Relaxed surfaces of MgTa2O6 (P-31m)

Miller indices refer to the conventional cell with roughly a = 5.2 Å, c = 4.2 Å. A slab's termination, or an adsorbate's site, needn't be the most stable one. Unless it was free, the lattice is the bulk crystal's, which may come from another functional.

A (0001) slab (6 Mg, 36 O and 12 Ta atoms), relaxed in r2SCAN:
54
Lattice="5.1862 0 0 0 8.9827 0 0 0 28.4182" pbc="T T F"
Mg 0.04 0 8.261
O 4.574 4.491 8.548
O 1.922 0 8.631
O 4.228 1.595 8.614
O 1.595 2.687 8.586
O 1.595 6.296 8.586
O 4.228 7.388 8.614
Ta 0.018 3.03 9.594
Ta 0.018 5.953 9.594
Ta 2.566 1.53 9.797
Ta 2.566 7.453 9.797
O 3.498 2.962 10.713
O 0.822 4.491 10.693
O 3.498 6.02 10.713
O 3.407 0 10.76
O 0.88 1.538 10.77
O 0.88 7.445 10.77
Mg 2.599 4.491 11.922
Mg 5.182 0 11.997
O 4.415 4.491 13.135
O 1.825 0 13.175
O 4.268 1.57 13.16
O 1.689 2.906 13.151
O 1.689 6.076 13.151
O 4.268 7.412 13.16
Ta 2.591 1.497 14.236
Ta 0.003 2.994 14.183
Ta 0.003 5.988 14.183
Ta 2.591 7.486 14.236
O 0.768 4.491 15.243
O 3.364 0 15.283
O 0.904 1.585 15.267
O 3.511 2.921 15.258
O 3.511 6.062 15.258
O 0.904 7.398 15.267
Mg 2.598 4.491 16.421
Mg 5.18 0 16.496
O 1.713 2.953 17.648
O 1.713 6.03 17.648
O 1.771 0 17.725
O 4.281 1.529 17.705
O 4.372 4.491 17.658
O 4.281 7.454 17.705
Ta 0.027 2.961 18.621
Ta 0.027 6.022 18.621
Ta 2.575 1.462 18.825
Ta 2.575 7.521 18.825
O 0.999 1.805 19.832
O 3.551 2.896 19.804
O 0.671 4.491 19.787
O 3.551 6.086 19.804
O 0.999 7.178 19.832
O 3.205 0 19.87
Mg 2.553 4.491 20.157

A (0001) slab (3 Mg, 18 O and 6 Ta atoms), relaxed in r2SCAN with the first 9 atoms held:
27
Lattice="5.1862 0 0 -2.5931 4.4914 0 0 0 27.2176" pbc="T T F"
Mg 0 0 11.956
O 1.82 0 13.157
O -0.91 1.576 13.157
O 1.683 2.916 13.157
Ta 2.593 1.497 14.209
Ta 0 2.994 14.209
O 3.367 0 15.261
O 0.91 1.576 15.261
O -1.683 2.916 15.261
O 1.889 0 8.428
O -0.945 1.636 8.428
O 1.649 2.855 8.428
Mg 0 0 8.948
Ta 2.593 1.497 9.537
Ta 0 2.994 9.537
O 3.559 0 10.484
O 0.814 1.409 10.484
O -1.78 3.082 10.484
Mg 0 0 16.72
O 1.807 0 17.674
O -0.904 1.565 17.674
O 1.689 2.926 17.674
Ta 2.593 1.497 18.822
Ta 0 2.994 18.822
O 3.26 0 19.817
O 0.963 1.669 19.817
O -1.63 2.823 19.817

A (10-11) slab (4 Mg, 24 O and 8 Ta atoms), relaxed in r2SCAN:
36
Lattice="5.1862 0 0 2.5931 6.3622 0 0 0 26.878" pbc="T T F"
O 6.723 5.902 7.472
O 3.564 2.244 7.867
Ta 2.795 0.689 8.322
O 4.337 5.014 8.27
O 0.918 1.125 8.701
Mg 5.14 3.083 8.807
Ta 2.713 5.611 8.932
O 1.82 3.952 9.504
O 3.565 0.274 9.942
O 4.25 2.913 10.642
O 3.384 5.523 10.893
Ta 2.575 3.849 11.391
O 1.678 1.992 11.55
Mg 2.593 0.023 11.843
O 6.071 4.425 12.116
Ta 5.178 2.583 12.297
O 4.415 0.851 12.71
O 3.501 3.475 13.065
O 4.279 6.121 13.813
O 5.957 2.382 14.168
Ta 5.195 0.65 14.581
O 6.894 5.171 14.762
Mg 2.593 3.21 15.035
O 3.509 1.241 15.328
Ta 5.204 5.747 15.487
O 4.395 4.072 15.985
O 0.936 0.32 16.236
O 1.622 2.959 16.936
O 5.959 5.644 17.374
Ta 5.067 3.984 17.946
Mg 5.232 0.151 18.071
O 4.268 2.108 18.177
Ta 2.391 2.544 18.556
O 3.442 4.582 18.608
O 1.622 0.989 19.011
O 6.242 3.693 19.406

A (10-12) slab (6 Mg, 36 O and 12 Ta atoms), relaxed in r2SCAN:
54
Lattice="5.1862 0 0 0 10.0496 0 0 0 26.8506" pbc="T T F"
O 2.206 0.864 7.295
O 2.886 4.259 7.682
O 4.272 8.974 8.034
Ta 2.364 2.577 8.219
Mg 2.671 5.982 8.624
O 1.735 7.943 8.568
Ta 2.678 9.687 8.719
O 0.721 2.762 8.862
O 3.375 1.486 9.443
O 4.486 6.488 9.357
Ta 0.046 8.434 9.679
O 0.972 0.034 9.853
O 1.713 5.132 10.214
Mg 5.114 1.951 10.463
O 3.541 8.946 10.485
O 4.203 3.992 10.8
Ta 0.004 5.652 10.959
O 0.791 7.505 11.249
O 1.811 2.621 11.527
Ta 2.599 4.471 11.961
O 3.519 6.177 12.029
O 4.287 1.145 12.194
Mg 2.609 8.118 12.28
O 0.874 4.945 12.675
O 1.66 10.014 12.739
Ta 2.589 1.642 12.971
O 3.377 3.495 13.425
O 4.402 8.601 13.426
Ta 0.004 0.405 13.88
O 0.933 2.082 14.111
O 1.719 7.151 14.176
Mg 5.17 3.978 14.571
O 3.492 0.902 14.657
O 4.261 5.919 14.822
Ta 5.181 7.626 14.889
O 0.782 9.475 15.323
O 1.803 4.592 15.602
Ta 2.589 6.444 15.892
O 3.576 8.105 16.051
Mg 2.665 0.095 16.387
O 4.238 3.151 16.366
O 0.88 6.965 16.636
O 1.621 2.013 16.997
Ta 2.547 3.663 17.172
O 4.405 0.561 17.408
O 3.294 5.608 17.493
O 1.872 9.334 17.989
Ta 5.101 2.409 18.132
Mg 5.108 6.114 18.226
O 0.858 4.154 18.283
Ta 0.229 9.52 18.631
O 3.507 3.123 18.816
O 4.893 7.837 19.169
O 0.387 1.182 19.556
